Relaxed crystal structures

LiAlGeSe4 (I222), relaxed in r2SCAN+rVV10:
{"group": "I222", "cell": {"a": 6.485, "b": 6.052, "c": 9.032}, "sites": [["Al", "2a", 0, 0, 0], ["Li", "2b", 0.5, 0, 0], ["Ge", "2d", 0, 0.5, 0], ["Se", "8k", 0.2052, 0.2534, 0.141]]}

Al2SeS2 (R-3m), relaxed in r2SCAN+rVV10:
{"group": "R-3m", "cell": {"a": 3.541, "c": 26.79}, "sites": [["Se", "3a", 0, 0, 0], ["Al", "6c", 0, 0, 0.4001], ["S", "6c", 0, 0, 0.2262]]}

MgAl2Se4 (R-3m), relaxed in r2SCAN+rVV10:
{"group": "R-3m", "cell": {"a": 3.71, "c": 37.337}, "sites": [["Mg", "3a", 0, 0, 0], ["Al", "6c", 0, 0, 0.4238], ["Se", "6c", 0, 0, 0.2895], ["Se", "6c", 0, 0, 0.1225]]}

ZnAl2Se2S2 (P-4m2), relaxed in r2SCAN+rVV10:
{"group": "P-4m2", "cell": {"a": 3.793, "c": 11.139}, "sites": [["Zn", "1a", 0, 0, 0], ["Se", "2g", 0, 0.5, 0.1335], ["Al", "2f", 0.5, 0.5, 0.2777], ["S", "2g", 0, 0.5, 0.6222]]}

MgAl2Se2S2 (R-3m), relaxed in r2SCAN+rVV10:
{"group": "R-3m", "cell": {"a": 3.619, "c": 36.423}, "sites": [["Mg", "3a", 0, 0, 0], ["Al", "6c", 0, 0, 0.4205], ["S", "6c", 0, 0, 0.2914], ["Se", "6c", 0, 0, 0.1209]]}
